Relaxed structures from a DFT study of one H2 molecule in amorphous Al2SiO5

They can include metastable forms, forms that only their symmetry keeps from distorting, and reference structures, such as a clean host or a free molecule. Many lattices were held, and may come from another functional. Learned potentials proposed many of the starting structures, and made any amorphous part.

A cell of the film with one added H2 (28 Al, 2 H, 70 O and 14 Si atoms), relaxed in r2SCAN+rVV10:
114
Lattice="10.8393 -0.0528 -0.0692 -0.0423 11.0346 0.3796 -0.0398 0.3741 11.6081" pbc="T T T"
Al 4.592 9.616 0.37
O 4.231 0.321 0.501
O 3.038 8.894 0.517
Si 4.328 4.372 0.623
O 5.694 5.188 0.59
O 7.509 0.53 0.833
O 6.711 7.583 0.79
O 0.328 8.723 0.801
Al 9.828 9.771 0.829
O 10.257 0.37 0.955
Si 0.527 3.995 1.358
Si 1.764 8.95 1.5
O 10.168 2.94 1.748
O 0.264 5.505 1.7
O 7.004 2.912 1.95
O 1.824 3.253 1.945
O 5.47 9.557 1.918
Al 6.956 8.672 2.048
O 8.659 9.18 2.033
Si 7.288 1.371 2.132
Si 10.199 1.384 2.153
O 4.407 3.881 2.215
O 1.611 10.296 2.371
O 2.08 7.726 2.671
Al 4.512 10.941 2.688
O 6.112 0.643 3.029
O 3.347 1.21 3.018
O 8.73 1.236 3.009
Al 3.125 2.941 3.003
Al 6.065 3.879 3.007
Al 0.689 6.559 3.013
Al 1.919 0.153 3.43
O 6.762 5.32 3.535
O 0.245 1.026 3.553
O 10.304 7.42 3.666
O 7.289 7.909 3.675
Al 9.035 8.506 3.675
O 3.672 9.775 3.803
O 4.83 7.049 3.924
Al 3.389 7.993 3.919
O 1.582 5.528 4.1
O 5.579 2.82 4.349
Si 6.348 6.664 4.279
Al 9.382 0.57 4.602
O 3.089 3.515 4.744
Al 6.072 0.932 4.829
O 9.059 9.866 4.766
Si 1.983 4.706 5.374
O 7.784 1.137 5.52
O 5.481 10.272 5.548
O 2.115 10.864 5.535
Si 4.532 3.099 5.692
O 3.005 8.224 5.654
Al 3.678 9.932 5.694
O 6.797 6.516 5.871
O 4.759 1.474 5.979
O 5.125 4.531 6.176
O 0.873 4.025 6.31
O 2.802 5.658 6.445
O 10.304 11.142 6.422
Al 9.186 9.652 6.616
O 9.339 7.862 6.709
O 7.492 9.441 6.944
Al 1.106 10.7 6.985
Al 2.205 7.485 7.112
Al 7.548 7.653 7.064
O 3.632 3.001 7.229
Al 6.586 4.992 7.155
Al 7.645 1.692 7.281
O 7.231 3.365 7.319
Al 5.801 9.869 7.276
Al 3.709 1.088 7.443
O 1.099 8.965 7.422
O 3.976 10.324 7.486
O 1.925 0.942 7.619
Al 3.78 4.731 7.657
O 6.351 0.359 7.819
O 0.726 6.514 7.757
Al 0.906 4.76 7.913
O 5.807 8.128 7.87
O 7.723 6.167 8.117
Al 10.539 7.921 8.058
O 8.879 1.084 8.349
O 5.18 5.594 8.347
O 9.744 9.668 8.414
O 3.316 7.438 8.454
Si 4.836 7.177 8.774
O 0.269 3.216 8.857
O 2.436 4.681 8.906
Al 1.218 1.681 9.05
O 4.295 1.176 9.212
Si 5.792 0.458 9.356
O 9.512 4.86 9.424
Si 9.642 10.906 9.424
Si 8.646 6.218 9.486
O 9.672 7.409 9.492
O 0.286 0.385 9.626
H 6.751 3.738 9.712
O 6.69 1.551 10.049
Si 10.196 3.605 10.104
H 6.725 4.22 10.275
O 5.247 7.308 10.324
O 2.218 2.325 10.352
O 5.49 10.121 10.512
Al 2.372 4.159 10.589
Al 3.823 1.818 10.843
O 9.251 2.57 10.767
O 7.685 6.218 10.76
Al 8.154 1.258 10.903
O 8.868 10.645 10.9
O 4.255 3.46 11.216
O 0.556 4.191 11.252
Si 6.336 6.798 11.404
O 2.92 5.41 11.733

A cell of the film with one added H2 (28 Al, 2 H, 70 O and 14 Si atoms), relaxed in r2SCAN+rVV10:
114
Lattice="10.8393 -0.0528 -0.0692 -0.0423 11.0346 0.3796 -0.0398 0.3741 11.6081" pbc="T T T"
O 2.917 5.04 0.222
Al 4.52 9.634 0.423
O 4.201 0.329 0.592
O 2.963 8.92 0.574
Si 4.292 4.391 0.722
O 5.647 5.229 0.73
O 6.922 7.51 0.792
O 7.435 0.576 0.893
O 0.259 8.765 0.876
Al 9.767 9.828 0.901
O 10.208 0.436 1.001
Si 0.467 4.017 1.466
Si 1.699 8.971 1.575
O 0.212 5.53 1.803
O 10.102 2.972 1.857
O 5.428 9.493 1.944
O 6.942 2.923 2.066
O 1.763 3.275 2.053
Al 6.939 8.635 2.057
O 8.605 9.254 2.118
Si 7.228 1.38 2.217
Si 10.144 1.408 2.235
O 4.343 3.897 2.314
O 1.565 10.315 2.449
O 2.021 7.745 2.747
Al 4.477 10.918 2.763
O 6.059 0.629 3.108
O 3.3 1.218 3.102
O 8.673 1.236 3.081
Al 3.068 2.95 3.106
Al 5.996 3.893 3.109
Al 0.621 6.596 3.114
Al 1.862 0.174 3.508
O 0.201 1.038 3.619
O 6.711 5.326 3.637
O 10.243 7.486 3.74
O 7.238 7.919 3.717
Al 8.97 8.572 3.755
O 3.636 9.771 3.882
O 4.771 7.055 3.995
Al 3.329 7.998 4.008
O 1.493 5.573 4.229
Si 6.295 6.687 4.349
O 5.489 2.824 4.436
Al 9.319 0.641 4.707
Al 5.992 0.944 4.913
O 2.999 3.54 4.851
O 8.993 9.921 4.861
H 9.361 2.907 4.963
H 10.037 2.847 5.295
Si 1.912 4.753 5.5
O 7.691 1.15 5.612
O 5.419 10.284 5.641
O 2.061 10.879 5.616
O 2.948 8.24 5.749
Si 4.451 3.117 5.791
Al 3.622 9.944 5.78
O 6.734 6.553 5.942
O 4.678 1.488 6.07
O 5.057 4.548 6.256
O 0.799 4.092 6.455
O 10.251 11.179 6.514
O 2.756 5.698 6.551
Al 9.127 9.691 6.698
O 9.293 7.9 6.798
O 7.437 9.465 7.038
Al 7.502 7.674 7.14
Al 1.052 10.725 7.069
Al 6.516 5.005 7.219
Al 2.162 7.518 7.234
O 3.57 3.021 7.336
Al 7.573 1.718 7.368
O 7.18 3.393 7.401
Al 5.745 9.881 7.37
Al 3.652 1.094 7.538
O 1.053 9.002 7.535
O 3.921 10.332 7.579
O 1.872 0.946 7.725
Al 3.698 4.752 7.77
O 6.293 0.385 7.908
O 0.677 6.573 7.886
O 5.767 8.131 7.956
Al 0.767 4.81 8.076
O 7.687 6.15 8.15
Al 10.473 7.972 8.167
O 8.818 1.131 8.442
O 5.13 5.586 8.449
O 9.689 9.712 8.506
O 3.29 7.452 8.573
Si 4.814 7.178 8.877
O 0.238 3.168 8.974
O 2.345 4.709 9.015
Al 1.201 1.668 9.181
O 4.225 1.183 9.307
Si 5.737 0.498 9.442
O 9.651 4.922 9.367
Si 8.609 6.178 9.513
Si 9.579 10.949 9.517
O 9.528 7.453 9.574
O 0.222 0.404 9.748
O 6.596 1.638 10.12
Si 10.16 3.626 10.178
O 5.291 7.301 10.413
O 2.193 2.342 10.482
O 5.456 10.152 10.592
Al 2.313 4.176 10.692
O 9.1 2.71 10.841
O 7.62 5.952 10.757
Al 3.812 1.852 10.946
Al 8.07 1.335 10.967
O 8.785 10.711 10.982
O 4.262 3.489 11.304
O 0.495 4.205 11.355
Si 6.383 6.725 11.465

A cell of the film with one added H2 (28 Al, 2 H, 70 O and 14 Si atoms), relaxed in r2SCAN+rVV10:
114
Lattice="10.927 -0.2138 -0.2099 -0.2138 11.1289 -0.0588 -0.2099 -0.0588 11.3736" pbc="T T T"
O 1.278 4.698 0.012
O 2.994 0.141 0.093
O 9.631 4.752 0.095
Al 5.718 8.297 0.05
O 3.803 4.402 0.228
Al 8.447 3.47 0.3
O 10.668 2.096 0.475
O 6.948 4.359 0.486
O 2.621 6.772 0.724
Si 3.158 9.82 0.663
Al 1.229 1.083 0.792
Al 5.344 3.754 0.938
Si 2.502 5.155 0.867
Si 1.215 7.618 0.851
O 1.674 9.144 0.882
Al 6.819 1.074 1.183
Al 6.601 6.077 1.196
O 8.284 6.773 1.344
O 8.29 2.043 1.423
Al 9.827 5.969 1.383
O 2.259 2.092 1.737
O 6.098 7.836 1.747
O 5.642 2.283 1.841
O 8.567 9.601 1.837
O 0.047 0.267 2.005
Al 9.955 1.628 2.01
O 6.201 10.873 2.136
O 0.552 6.898 2.205
O 3.732 9.885 2.177
O 5.421 5.106 2.271
Al 7.742 8.166 2.334
O 2.355 4.801 2.466
Si 9.766 10.242 2.646
O 9.483 4.922 2.727
Al 1.771 3.134 2.986
Si 4.959 10.42 3.038
O -0.022 2.987 3.242
O 9.337 0.535 3.475
Al 5.643 2.205 3.616
O 10.362 9.161 3.597
Al 1.75 6.273 3.663
O 4.625 0.71 3.821
Si 10.361 4.168 3.799
Al 4.941 5.331 3.99
O 7.949 7.649 3.968
O 7.206 1.91 4.233
O 5.329 9.387 4.246
O 1.876 10.488 4.312
O 2.45 2.415 4.43
O 3.479 6.314 4.376
O 4.835 3.525 4.487
O 0.813 5.05 4.461
Al 2.973 0.72 4.598
O 1.556 7.724 4.725
Si 8.301 0.876 4.753
Al 0.772 9.308 4.854
O 9.463 3.753 5.039
O 6.094 6.083 5.007
O 7.444 10.612 5.133
Si 7.398 6.967 5.294
Si 6.189 9.733 5.612
Al 3.624 2.864 5.672
Al 2.988 7.512 5.751
O 9.152 1.418 6.015
O 6.921 8.367 6.23
O 3.593 1.149 6.25
O 8.395 6.209 6.286
Si 9.748 2.894 6.366
O 0.256 9.509 6.502
O 5.226 10.348 6.692
O 3.309 3.998 6.832
O 2.837 9.082 6.758
O 0.382 3.004 6.947
O 3.103 6.598 7.198
Al 3.688 10.86 7.326
O 8.803 3.644 7.471
Si 1.374 9.335 7.619
H 9.996 0.191 7.69
Si 3.229 5.198 7.863
Al 8.68 5.681 7.912
Al 7.263 8.399 8.09
O 1.988 10.745 8.231
H 10.284 -0.09 8.321
O 6.318 2.107 8.428
Al 1.176 3.171 8.466
O 5.92 7.436 8.492
O 8.756 7.519 8.565
O 7.282 10.083 8.554
Al 7.608 3.234 8.694
O 0.848 8.371 8.795
O 2.072 4.683 8.913
O 7.282 4.984 8.882
O 10.239 5.553 8.855
O 4.465 4.929 8.96
O 4.334 0.432 9.061
Al 10.398 7.314 9.233
O 2.521 2.305 9.275
Al 5.882 5.982 9.341
O -0.177 3.081 9.549
Si 5.492 1.419 9.617
Al 2.377 0.579 9.773
Al 3.5 3.655 9.927
O 8.395 2.607 10.121
Si 7.406 10.433 10.114
Al 9.998 1.449 10.232
Al 10.595 4.41 10.181
O 0.689 0.736 10.425
O 8.988 0.016 10.529
O 4.876 2.624 10.562
O 6.444 0.578 10.743
O 6.871 9.182 10.937
O 5.659 6.5 10.999
O 3.979 8.98 11.113
O -0.236 7.343 11.207

A cell of the film with one added H2 (28 Al, 2 H, 70 O and 14 Si atoms), relaxed in r2SCAN+rVV10:
114
Lattice="10.927 -0.2138 -0.2099 -0.2138 11.1289 -0.0588 -0.2099 -0.0588 11.3736" pbc="T T T"
O 1.289 4.689 0.003
Al 5.731 8.308 0.041
O 2.987 0.147 0.093
O 9.642 4.734 0.145
O 3.815 4.41 0.219
Al 8.439 3.466 0.309
O 10.666 2.084 0.472
O 6.948 4.363 0.488
O 2.617 6.777 0.704
Si 3.157 9.824 0.66
Al 1.231 1.082 0.785
Al 5.346 3.757 0.943
Si 2.51 5.159 0.854
Si 1.213 7.621 0.853
O 1.674 9.147 0.872
Al 6.812 1.067 1.175
Al 6.6 6.084 1.196
O 8.283 6.778 1.346
O 8.288 2.03 1.419
Al 9.827 5.978 1.406
O 2.249 2.098 1.736
O 6.1 7.846 1.741
O 5.647 2.283 1.844
O 8.565 9.608 1.846
O 0.045 0.261 2.005
Al 9.953 1.619 2.009
O 6.188 10.866 2.124
O 0.565 6.9 2.212
O 3.718 9.883 2.181
O 5.419 5.111 2.268
Al 7.74 8.17 2.337
O 2.375 4.807 2.452
Si 9.767 10.241 2.656
O 9.481 4.961 2.773
Al 1.767 3.15 2.984
Si 4.951 10.415 3.035
O -0.033 2.993 3.221
O 9.344 0.535 3.488
Al 5.65 2.199 3.619
O 10.361 9.155 3.604
Al 1.76 6.276 3.654
O 4.624 0.707 3.819
Si 10.368 4.163 3.803
Al 4.935 5.327 3.985
O 7.944 7.646 3.969
O 7.212 1.907 4.244
O 5.325 9.381 4.239
O 1.87 10.487 4.324
O 2.444 2.415 4.423
O 0.848 5.015 4.429
O 3.48 6.319 4.37
O 4.832 3.52 4.48
Al 2.968 0.721 4.592
O 1.553 7.721 4.726
Si 8.306 0.871 4.771
Al 0.767 9.307 4.87
O 6.087 6.077 5.001
O 9.49 3.737 5.051
O 7.436 10.607 5.131
Si 7.387 6.961 5.291
Si 6.18 9.729 5.608
Al 3.618 2.862 5.665
Al 2.989 7.514 5.751
O 9.152 1.401 6.043
O 3.585 1.151 6.246
O 6.909 8.361 6.223
O 8.375 6.202 6.29
Si 9.759 2.876 6.38
H 0.104 6.383 6.415
O 0.238 9.508 6.517
O 5.208 10.341 6.681
O 3.315 4 6.824
O 2.817 9.078 6.764
O 0.394 2.985 6.958
H 0.428 6.195 7.059
O 3.161 6.603 7.195
Al 3.676 10.859 7.321
O 8.816 3.644 7.476
Si 1.359 9.334 7.633
Si 3.251 5.199 7.856
Al 8.684 5.681 7.916
Al 7.261 8.393 8.077
O 1.982 10.747 8.232
O 6.325 2.108 8.427
Al 1.185 3.184 8.472
O 5.921 7.436 8.496
O 7.268 10.08 8.525
O 8.756 7.521 8.559
Al 7.613 3.237 8.694
O 0.841 8.371 8.817
O 2.081 4.698 8.9
O 7.286 4.984 8.883
O 10.211 5.551 8.911
O 4.481 4.919 8.957
O 4.333 0.434 9.056
O 2.527 2.314 9.278
Al 5.888 5.982 9.343
Al 10.385 7.317 9.256
O -0.174 3.083 9.549
Si 5.493 1.419 9.612
Al 2.377 0.585 9.769
Al 3.513 3.657 9.925
O 8.402 2.621 10.126
Si 7.408 10.434 10.081
Al 10.006 1.455 10.229
Al 10.582 4.394 10.21
O 0.689 0.74 10.409
O 9 0.018 10.451
O 4.881 2.619 10.564
O 6.452 0.575 10.732
O 6.889 9.188 10.922
O 5.663 6.507 10.998
O 3.991 8.997 11.113
O -0.257 7.35 11.232

A cell of the film with one added H2 (28 Al, 2 H, 70 O and 14 Si atoms), relaxed in r2SCAN+rVV10:
114
Lattice="10.927 -0.2138 -0.2099 -0.2138 11.1289 -0.0588 -0.2099 -0.0588 11.3736" pbc="T T T"
O 1.283 4.699 0.015
Al 5.73 8.305 0.039
O 2.987 0.141 0.089
O 9.642 4.747 0.118
O 3.808 4.403 0.223
Al 8.448 3.472 0.305
O 10.67 2.084 0.476
O 6.952 4.363 0.487
O 2.624 6.772 0.728
Si 3.16 9.82 0.655
Al 1.227 1.077 0.784
Al 5.348 3.755 0.935
Si 2.508 5.154 0.869
Si 1.218 7.617 0.853
O 1.677 9.143 0.874
Al 6.821 1.069 1.185
Al 6.602 6.084 1.189
O 8.286 6.778 1.342
O 8.292 2.04 1.423
Al 9.826 5.971 1.4
O 2.257 2.091 1.725
O 6.102 7.844 1.738
O 5.649 2.284 1.84
O 8.567 9.611 1.846
O 0.045 0.267 2.016
Al 9.955 1.629 2.014
O 6.198 10.872 2.139
O 0.555 6.903 2.212
O 3.729 9.885 2.17
O 5.412 5.119 2.252
Al 7.743 8.17 2.333
O 2.356 4.799 2.468
Si 9.76 10.251 2.664
O 9.477 4.942 2.757
Al 1.769 3.13 2.975
Si 4.953 10.418 3.036
O -0.025 2.999 3.228
O 9.333 0.549 3.49
Al 5.634 2.205 3.614
O 10.349 9.172 3.62
Al 1.733 6.28 3.673
O 4.617 0.708 3.817
Si 10.359 4.165 3.811
Al 4.913 5.341 3.96
O 7.951 7.642 3.964
O 5.32 9.381 4.241
O 7.191 1.913 4.256
O 1.885 10.464 4.323
O 2.416 2.393 4.425
O 4.778 3.53 4.431
O 3.465 6.337 4.364
O 0.814 5.043 4.47
Al 2.967 0.708 4.598
Si 8.293 0.879 4.774
O 1.524 7.715 4.757
Al 0.757 9.31 4.879
O 9.468 3.719 5.045
O 6.081 6.079 4.975
O 7.434 10.607 5.125
Si 7.385 6.96 5.283
Si 6.179 9.729 5.606
Al 3.593 2.87 5.65
Al 2.977 7.52 5.756
O 9.136 1.401 6.054
O 3.592 1.158 6.245
O 6.91 8.359 6.217
O 8.36 6.187 6.288
Si 9.757 2.872 6.381
H 6.407 4.204 6.375
O 0.24 9.537 6.524
H 6.164 3.57 6.688
O 5.215 10.344 6.684
O 3.279 3.999 6.816
O 2.823 9.085 6.762
O 0.394 2.979 6.953
O 3.14 6.6 7.195
Al 3.686 10.87 7.326
O 8.839 3.647 7.491
Si 1.368 9.347 7.629
Si 3.244 5.196 7.856
Al 8.693 5.677 7.917
Al 7.269 8.386 8.074
O 1.991 10.757 8.23
O 6.351 2.082 8.45
Al 1.19 3.182 8.466
O 5.932 7.417 8.478
O 7.271 10.071 8.531
O 8.768 7.518 8.552
Al 7.624 3.235 8.697
O 0.856 8.373 8.803
O 2.088 4.693 8.915
O 4.486 4.911 8.944
O 7.311 4.984 8.911
O 10.251 5.557 8.863
O 4.339 0.434 9.063
Al 10.405 7.318 9.238
O 2.531 2.311 9.273
Al 5.897 5.972 9.34
Si 5.501 1.411 9.628
O -0.163 3.088 9.552
Al 2.377 0.588 9.771
Al 3.512 3.656 9.925
O 8.411 2.615 10.129
Si 7.413 10.429 10.086
Al 10.006 1.461 10.231
Al 10.597 4.413 10.19
O 0.688 0.741 10.407
O 9.004 0.017 10.454
O 4.885 2.621 10.565
O 6.453 0.566 10.749
O 6.892 9.18 10.924
O 5.662 6.506 10.991
O 3.99 8.99 11.106
O -0.236 7.342 11.213

A cell of the film with one added H2 (28 Al, 2 H, 70 O and 14 Si atoms), relaxed in r2SCAN+rVV10:
114
Lattice="10.927 -0.2138 -0.2099 -0.2138 11.1289 -0.0588 -0.2099 -0.0588 11.3736" pbc="T T T"
O 1.289 4.685 0.035
Al 5.739 8.313 0.032
O 2.96 0.138 0.077
O 9.637 4.737 0.112
O 3.813 4.398 0.235
Al 8.438 3.476 0.296
O 10.663 2.09 0.472
O 6.946 4.369 0.485
Si 3.153 9.82 0.643
O 2.653 6.755 0.743
Al 1.215 1.088 0.772
O 1.675 9.12 0.836
Al 5.349 3.764 0.949
Si 2.516 5.139 0.888
Si 1.246 7.586 0.879
Al 6.808 1.078 1.172
Al 6.61 6.088 1.189
O 8.3 6.779 1.333
O 8.283 2.042 1.413
Al 9.855 5.984 1.367
O 2.251 2.089 1.721
O 6.114 7.851 1.73
O 5.64 2.288 1.847
O 8.587 9.6 1.834
O 0.046 0.266 2.003
Al 9.948 1.631 2.009
O 6.188 10.868 2.113
O 0.594 6.902 2.249
O 3.713 9.893 2.163
O 5.428 5.119 2.273
Al 7.755 8.167 2.328
O 2.373 4.785 2.485
O 9.515 4.961 2.739
Si 9.77 10.25 2.661
Al 1.77 3.121 2.982
Si 4.95 10.414 3.023
O -0.024 2.993 3.227
O 9.334 0.545 3.479
Al 5.638 2.201 3.623
O 10.357 9.179 3.629
Al 1.752 6.267 3.691
O 4.621 0.701 3.815
Si 10.37 4.17 3.802
Al 4.941 5.331 3.992
O 7.947 7.646 3.96
O 7.201 1.907 4.244
O 5.326 9.378 4.226
O 1.889 10.455 4.34
O 2.441 2.392 4.424
O 3.486 6.326 4.378
O 4.82 3.522 4.489
O 0.832 5.024 4.481
Al 2.973 0.701 4.601
Si 8.299 0.874 4.767
O 1.542 7.707 4.768
Al 0.763 9.296 4.89
O 9.464 3.727 5.027
O 6.104 6.069 5.008
O 7.439 10.603 5.117
Si 7.404 6.96 5.288
Si 6.182 9.725 5.596
Al 3.604 2.856 5.672
Al 2.997 7.512 5.76
O 9.143 1.403 6.041
O 6.913 8.359 6.219
O 3.583 1.142 6.252
O 8.411 6.214 6.278
Si 9.744 2.884 6.367
O 0.25 9.499 6.541
O 5.215 10.339 6.671
O 3.276 3.981 6.841
O 2.841 9.073 6.772
O 0.378 2.996 6.953
O 3.136 6.59 7.197
Al 3.682 10.849 7.322
O 8.807 3.654 7.465
Si 1.382 9.304 7.643
Si 3.232 5.192 7.865
Al 8.691 5.698 7.912
Al 7.25 8.4 8.079
O 1.983 10.725 8.244
O 6.313 2.122 8.418
Al 1.175 3.192 8.466
O 5.899 7.454 8.495
O 7.268 10.091 8.522
O 8.736 7.516 8.569
Al 7.601 3.254 8.682
O 0.881 8.314 8.809
O 2.073 4.698 8.926
O 7.279 5.002 8.866
O 10.234 5.582 8.875
O 4.326 0.442 9.046
O 4.47 4.922 8.958
O 2.512 2.315 9.277
Al 5.878 5.992 9.331
Al 10.378 7.351 9.283
Si 5.479 1.434 9.602
O -0.177 3.114 9.554
Al 2.361 0.589 9.759
Al 3.498 3.66 9.934
H 10.358 9.399 9.933
O 8.385 2.635 10.113
Si 7.381 10.465 10.075
Al 9.985 1.495 10.224
Al 10.608 4.444 10.194
O 0.66 0.744 10.392
H 9.827 9.11 10.377
O 8.949 0.083 10.464
O 4.87 2.626 10.56
O 6.422 0.583 10.729
O 6.894 9.203 10.915
O 5.67 6.512 10.991
O 3.998 9.002 11.102
O -0.226 7.233 11.269

A cell of the film with one added H2 (28 Al, 2 H, 70 O and 14 Si atoms), relaxed in r2SCAN+rVV10:
114
Lattice="10.927 -0.2138 -0.2099 -0.2138 11.1289 -0.0588 -0.2099 -0.0588 11.3736" pbc="T T T"
O 1.259 4.676 -0.015
Al 5.702 8.286 0.04
O 2.954 0.128 0.081
O 9.607 4.731 0.092
O 3.788 4.386 0.201
Al 8.424 3.446 0.296
O 10.639 2.077 0.464
O 6.927 4.339 0.479
O 2.597 6.757 0.688
Si 3.128 9.806 0.651
Al 1.205 1.066 0.772
Si 2.486 5.139 0.834
Si 1.19 7.597 0.828
Al 5.321 3.732 0.924
O 1.648 9.123 0.861
Al 6.791 1.045 1.166
Al 6.575 6.057 1.189
O 8.265 2.009 1.41
Al 9.802 5.946 1.381
O 8.259 6.751 1.355
O 2.217 2.079 1.734
O 6.07 7.819 1.737
O 5.621 2.259 1.828
O 8.526 9.578 1.84
O 0.011 0.236 1.972
Al 9.93 1.598 1.999
O 6.163 10.848 2.12
O 0.532 6.873 2.182
O 3.692 9.873 2.169
O 5.395 5.082 2.255
Al 7.706 8.142 2.342
O 2.35 4.789 2.429
Si 9.741 10.214 2.628
O 9.468 4.899 2.726
Al 1.74 3.138 2.98
Si 4.923 10.402 3.028
O -0.056 2.953 3.234
O 9.324 0.505 3.469
Al 5.632 2.177 3.604
Al 1.746 6.252 3.633
O 10.345 9.123 3.564
O 4.6 0.693 3.812
Si 10.35 4.138 3.792
Al 4.903 5.29 3.967
O 7.886 7.617 3.979
O 7.198 1.885 4.22
O 5.291 9.371 4.239
O 1.822 10.509 4.28
O 2.431 2.416 4.416
O 0.839 4.983 4.407
O 3.454 6.266 4.359
O 4.824 3.495 4.472
Al 2.941 0.72 4.578
H 9.965 6.973 4.606
Si 8.29 0.849 4.749
O 1.603 7.74 4.657
Al 0.761 9.293 4.823
O 6.01 6.076 5.001
O 9.466 3.754 5.052
H 10.358 6.644 5.143
O 7.422 10.586 5.115
Si 7.311 6.945 5.305
Si 6.155 9.729 5.601
Al 3.606 2.851 5.658
Al 2.998 7.497 5.719
O 9.136 1.392 6.014
O 3.557 1.139 6.236
O 6.863 8.355 6.224
O 8.251 6.164 6.328
Si 9.727 2.868 6.368
O 0.242 9.482 6.474
O 2.825 9.071 6.736
O 5.201 10.363 6.674
O 3.307 3.99 6.815
O 0.363 2.977 6.944
O 3.073 6.587 7.174
Al 3.656 10.85 7.308
O 8.775 3.615 7.469
Si 1.357 9.311 7.594
Si 3.208 5.189 7.843
Al 8.633 5.657 7.929
Al 7.233 8.37 8.075
O 1.958 10.725 8.212
O 6.294 2.078 8.414
Al 1.153 3.158 8.46
O 5.893 7.409 8.487
O 7.245 10.057 8.522
O 8.731 7.501 8.557
Al 7.58 3.205 8.691
O 10.208 5.532 8.842
O 0.832 8.338 8.766
O 2.049 4.669 8.89
O 4.44 4.917 8.946
O 7.254 4.951 8.904
O 4.302 0.411 9.05
Al 10.378 7.296 9.212
O 2.499 2.289 9.26
Al 5.856 5.96 9.341
O -0.206 3.067 9.537
Si 5.465 1.393 9.603
Al 2.347 0.561 9.753
Al 3.484 3.636 9.904
O 8.37 2.585 10.118
Si 7.383 10.411 10.078
Al 9.974 1.439 10.223
Al 10.566 4.394 10.171
O 0.659 0.727 10.395
O 8.975 -0.005 10.453
O 4.856 2.602 10.546
O 6.423 0.551 10.725
O 6.859 9.164 10.916
O 5.635 6.486 10.994
O 3.965 8.98 11.107
O -0.261 7.325 11.185

A cell of the film with one added H2 (28 Al, 2 H, 70 O and 14 Si atoms), relaxed in r2SCAN+rVV10:
114
Lattice="10.927 -0.2138 -0.2099 -0.2138 11.1289 -0.0588 -0.2099 -0.0588 11.3736" pbc="T T T"
O 1.288 4.732 0.023
Al 5.759 8.335 0.033
O 3.021 0.175 0.095
O 9.645 4.786 0.103
O 3.818 4.422 0.224
Al 8.462 3.506 0.31
O 10.695 2.114 0.485
O 6.965 4.393 0.521
O 2.649 6.8 0.704
Si 3.193 9.85 0.655
Al 1.255 1.104 0.792
Si 1.249 7.651 0.849
Si 2.522 5.185 0.865
O 1.706 9.176 0.856
Al 5.354 3.794 0.96
Al 6.84 1.113 1.188
Al 6.609 6.12 1.201
O 8.317 2.075 1.436
Al 9.869 6.016 1.378
O 8.305 6.789 1.37
O 2.288 2.114 1.731
O 6.125 7.88 1.735
O 5.676 2.326 1.865
O 8.589 9.624 1.853
O 0.067 0.287 2.014
Al 9.983 1.652 2.024
O 6.217 10.905 2.126
O 0.6 6.95 2.214
O 3.756 9.902 2.174
O 5.386 5.174 2.256
Al 7.761 8.189 2.349
O 2.376 4.83 2.463
O 9.6 4.978 2.739
Si 9.786 10.267 2.663
Al 1.808 3.158 2.981
Si 4.981 10.448 3.035
O 0.018 3.003 3.246
H 7.375 4.368 3.34
O 9.36 0.562 3.493
Al 5.668 2.227 3.641
O 10.369 9.188 3.624
Al 1.76 6.31 3.675
O 4.634 0.733 3.813
Si 10.43 4.184 3.816
Al 4.936 5.369 3.99
O 7.936 7.65 3.979
H 7.434 4.176 4.055
O 5.369 9.422 4.24
O 7.192 1.849 4.311
O 1.897 10.496 4.322
O 2.466 2.427 4.428
O 3.482 6.365 4.369
O 4.84 3.554 4.49
O 0.885 5.047 4.491
Al 2.99 0.734 4.6
Si 8.338 0.859 4.798
O 1.54 7.739 4.767
Al 0.778 9.336 4.884
O 9.518 3.747 5.042
O 6.048 6.136 5.046
O 7.519 10.575 5.164
Si 7.381 6.983 5.31
Si 6.218 9.75 5.617
Al 3.63 2.885 5.674
Al 2.996 7.539 5.762
O 9.191 1.415 6.054
O 6.924 8.377 6.247
O 3.608 1.171 6.253
O 8.383 6.205 6.283
Si 9.786 2.895 6.381
O 0.267 9.565 6.531
O 5.246 10.379 6.681
O 3.316 4.015 6.839
O 2.85 9.107 6.77
O 0.42 3.014 6.962
O 3.14 6.621 7.204
Al 3.712 10.886 7.33
O 8.835 3.662 7.471
Si 1.392 9.367 7.637
Si 3.256 5.221 7.867
Al 8.703 5.706 7.912
Al 7.282 8.425 8.096
O 2.018 10.772 8.244
O 6.35 2.134 8.432
Al 1.211 3.204 8.477
O 5.939 7.471 8.514
O 7.296 10.114 8.536
O 8.778 7.542 8.56
Al 7.639 3.26 8.697
O 0.871 8.393 8.809
O 2.102 4.715 8.926
O 7.309 5.009 8.885
O 10.259 5.58 8.862
O 4.499 4.947 8.956
O 4.366 0.461 9.064
Al 10.417 7.34 9.244
O 2.554 2.335 9.28
Al 5.908 6.007 9.343
Si 5.523 1.448 9.621
O -0.151 3.111 9.553
Al 2.405 0.611 9.777
Al 3.537 3.679 9.929
O 8.421 2.647 10.134
Si 7.436 10.468 10.093
Al 10.032 1.487 10.241
Al 10.609 4.437 10.189
O 0.714 0.768 10.416
O 9.028 0.049 10.467
O 4.91 2.65 10.571
O 6.481 0.607 10.745
O 6.921 9.213 10.923
O 5.685 6.531 10.998
O 4.021 9.025 11.101
O -0.225 7.368 11.227
